Relaxed surfaces of NbCrO4 (I41md)

Miller indices refer to the conventional cell with roughly a = 6.6 Å, c = 6.0 Å. A slab's termination, or an adsorbate's site, needn't be the most stable one. Unless it was free, the lattice is the bulk crystal's, which may come from another functional.

A (100) slab (16 Cr, 16 Nb and 64 O atoms), relaxed in r2SCAN:
96
Lattice="8.9134 0 0 0.8214 8.8741 0 0 0 27.285" pbc="T T F"
O 2.423 2.228 7.279
O 7.29 6.665 7.279
O 0.423 4.426 7.388
O 5.29 8.863 7.388
Nb 3.415 1.144 8.336
Nb 8.282 5.582 8.336
O 4.977 2.498 8.548
O 6.79 4.144 8.546
O 0.931 6.935 8.548
O 2.744 8.581 8.546
O 7.01 0.211 8.585
O 8.872 1.919 8.579
Cr 1.446 3.304 8.584
O 2.964 4.648 8.585
O 4.826 6.356 8.579
Cr 6.313 7.741 8.584
Cr 6.91 2.192 8.834
Cr 2.864 6.629 8.834
Nb 8.904 0.019 8.93
Nb 4.858 4.456 8.93
O 2.486 2.157 9.903
O 0.454 4.395 9.926
O 7.353 6.594 9.903
O 5.321 8.832 9.926
O 6.935 2.17 10.725
O 2.889 6.608 10.725
O 4.896 4.412 10.761
O 0.85 8.849 10.761
Nb 4.422 0.043 11.778
Cr 2.436 2.214 11.832
Nb 9.29 4.48 11.778
Cr 7.304 6.651 11.832
O 2.508 0.191 11.966
O 4.443 1.963 11.968
O 0.469 2.44 11.966
Cr 5.895 3.313 12.037
O 2.397 4.195 11.965
O 7.375 4.628 11.966
O 9.31 6.4 11.968
O 5.336 6.877 11.966
Cr 1.849 7.75 12.037
O 7.264 8.632 11.965
Nb 7.855 1.163 12.223
Nb 3.809 5.6 12.223
O 4.881 4.426 13.293
O 0.835 8.863 13.293
O 6.878 2.231 13.386
O 2.832 6.668 13.386
O 2.421 2.231 13.899
O 7.289 6.668 13.899
O 0.425 4.426 13.992
O 5.292 8.863 13.992
Nb 3.399 1.163 15.062
Nb 8.266 5.6 15.062
Cr 1.438 3.313 15.248
Cr 6.306 7.75 15.248
O 6.964 0.191 15.319
O 8.9 1.963 15.317
O 4.925 2.44 15.319
O 6.854 4.195 15.32
O 2.918 4.628 15.319
O 4.854 6.4 15.317
O 0.879 6.877 15.319
O 2.808 8.632 15.32
Nb 8.879 0.043 15.507
Cr 6.893 2.214 15.453
Nb 4.833 4.48 15.507
Cr 2.847 6.651 15.453
O 0.439 4.412 16.524
O 5.306 8.849 16.524
O 2.478 2.17 16.56
O 7.345 6.607 16.56
O 6.943 2.157 17.382
O 4.91 4.395 17.359
O 2.897 6.594 17.382
O 0.864 8.832 17.359
Nb 4.447 0.019 18.355
Nb 9.315 4.456 18.355
Cr 2.453 2.192 18.45
Cr 7.32 6.629 18.45
O 2.553 0.211 18.7
O 4.415 1.919 18.706
O 0.521 2.498 18.737
Cr 5.903 3.304 18.701
O 2.333 4.144 18.739
O 7.42 4.648 18.7
O 9.283 6.356 18.706
O 5.388 6.935 18.737
Cr 1.857 7.741 18.701
O 7.2 8.581 18.739
Nb 7.872 1.144 18.949
Nb 3.826 5.581 18.949
O 4.879 4.426 19.897
O 0.833 8.863 19.897
O 6.88 2.228 20.006
O 2.834 6.665 20.006
